Relaxed structures: CoAl(110) on TaN-ended Ta2N(10−11) (ε-Fe2N structure)

The metal film is strained to fit the substrate, and the learned potential PET-MAD placed it. DFT then relaxed the substrate's upper half and the film's two nearest planes, with the rest of the film rigid.

The substrate's slab alone (27 N and 54 Ta atoms), relaxed in r2SCAN+rVV10:
81
Lattice="1.9307 4.9132 0 -17.7885 9.8264 0 0 0 28.2513" pbc="T T F"
Ta -0.209 1.63 5.5
Ta -5.495 6.543 5.5
Ta -10.781 11.457 5.5
Ta -2.83 2.124 5.999
Ta -8.116 7.037 5.999
Ta -13.402 11.95 5.999
Ta -5.138 3.947 6.497
Ta -10.424 8.86 6.497
Ta -15.71 13.774 6.497
N -3.08 4.065 6.634
N -15.582 8.978 6.634
N -8.366 8.978 6.634
Ta -0.985 4.128 6.986
Ta -13.488 9.041 6.986
Ta -6.271 9.041 6.986
N 0.511 2.659 7.172
N -11.991 7.572 7.172
N -4.775 7.572 7.172
Ta -10.539 6.01 7.468
Ta -3.323 6.01 7.468
Ta -15.825 10.923 7.468
N -8.396 6.126 7.834
N -1.179 6.125 7.834
N -13.682 11.039 7.834
Ta -0.962 1.324 8.128
Ta -6.248 6.237 8.128
Ta -11.534 11.15 8.128
Ta -3.303 3.172 8.697
Ta -8.588 8.086 8.697
Ta -13.874 12.999 8.697
Ta 0.963 3.393 9.16
Ta -11.539 8.306 9.16
Ta -4.323 8.306 9.16
Ta -8.595 5.267 9.782
Ta -1.378 5.267 9.782
Ta -13.881 10.18 9.782
N -6.457 5.373 10.05
N 0.759 5.373 10.05
N -11.743 10.287 10.05
Ta -4.304 5.483 10.294
Ta -16.807 10.396 10.294
Ta -9.59 10.396 10.294
N -2.835 3.952 10.628
N -15.338 8.865 10.628
N -8.121 8.865 10.628
Ta -1.385 2.418 10.946
Ta -6.67 7.331 10.946
Ta -11.956 12.244 10.946
N 0.745 2.497 11.16
N -11.758 7.41 11.16
N -4.541 7.41 11.16
Ta -4.338 2.643 11.401
Ta -9.624 7.556 11.401
Ta -14.909 12.469 11.401
Ta -6.619 4.457 11.96
Ta 0.598 4.457 11.96
Ta -11.904 9.37 11.96
Ta -2.516 4.742 12.6
Ta -15.019 9.655 12.6
Ta -7.802 9.655 12.6
Ta 0.537 1.649 13.153
Ta -4.749 6.562 13.153
Ta -10.034 11.475 13.153
N -9.832 6.675 13.43
N -2.615 6.675 13.43
N -15.117 11.588 13.43
Ta -2.411 1.763 13.544
Ta -7.697 6.676 13.544
Ta -12.983 11.59 13.544
N -6.144 5.207 14.004
N 1.073 5.207 14.004
N -11.43 10.12 14.004
Ta -4.651 3.686 14.088
Ta -9.937 8.599 14.088
Ta -15.223 13.513 14.088
Ta -0.557 3.9 14.406
Ta -13.06 8.813 14.406
Ta -5.843 8.813 14.406
N -2.599 3.582 14.55
N -15.102 8.495 14.55
N -7.885 8.495 14.55

The strained film alone (40 Al and 40 Co atoms), relaxed in r2SCAN+rVV10:
80
Lattice="1.9307 4.9132 0 -17.7885 9.8264 0 0 0 28.2513" pbc="T T F"
Al 0.282 1.419 16.62
Al -3.468 2.893 16.62
Al 1.248 3.876 16.62
Al -7.219 4.367 16.62
Al -2.503 5.35 16.62
Al -6.254 6.824 16.62
Al -10.004 8.298 16.62
Al -13.755 9.772 16.62
Al -9.039 10.754 16.62
Al -12.79 12.228 16.62
Co -1.11 3.384 16.836
Co -4.861 4.858 16.836
Co -0.145 5.841 16.836
Co -8.612 6.332 16.836
Co -3.896 7.315 16.836
Co -12.363 7.806 16.836
Co -7.646 8.789 16.836
Co -16.113 9.28 16.836
Co -11.397 10.263 16.836
Co -15.148 11.737 16.836
Co -0.201 0.191 18.78
Al -1.593 2.156 18.775
Co 0.765 2.647 18.78
Al -5.344 3.63 18.775
Co -2.986 4.121 18.78
Al -0.628 4.613 18.775
Al -9.095 5.104 18.775
Co -6.737 5.595 18.78
Al -4.379 6.087 18.775
Co -2.021 6.578 18.78
Co -10.488 7.069 18.78
Al -8.13 7.561 18.775
Co -5.772 8.052 18.78
Co -14.239 8.543 18.78
Al -11.88 9.034 18.775
Co -9.522 9.526 18.78
Al -15.631 10.508 18.775
Co -13.273 11 18.78
Al -10.915 11.491 18.775
Al -14.666 12.965 18.775
Al 0.281 1.419 20.8
Al -3.469 2.893 20.8
Co -1.111 3.384 20.8
Al 1.247 3.875 20.8
Al -7.22 4.367 20.8
Co -4.862 4.858 20.8
Al -2.504 5.349 20.8
Co -0.146 5.841 20.8
Co -8.613 6.332 20.8
Al -6.255 6.823 20.8
Co -3.897 7.315 20.8
Co -12.364 7.806 20.8
Al -10.006 8.297 20.8
Co -7.647 8.789 20.8
Co -16.114 9.28 20.8
Al -13.756 9.771 20.8
Co -11.398 10.263 20.8
Al -9.04 10.754 20.8
Co -15.149 11.737 20.8
Al -12.791 12.228 20.8
Co -0.201 0.191 22.792
Al -1.594 2.156 22.792
Co 0.764 2.647 22.792
Al -5.345 3.63 22.792
Co -2.987 4.121 22.792
Al -0.629 4.612 22.792
Al -9.096 5.104 22.792
Co -6.737 5.595 22.792
Al -4.379 6.086 22.792
Co -2.021 6.578 22.792
Co -10.488 7.069 22.792
Al -8.13 7.56 22.792
Co -5.772 8.052 22.792
Co -14.239 8.543 22.792
Al -11.881 9.034 22.792
Co -9.523 9.526 22.792
Al -15.632 10.508 22.792
Co -13.274 11 22.792
Al -10.916 11.491 22.792
Al -14.666 12.965 22.792
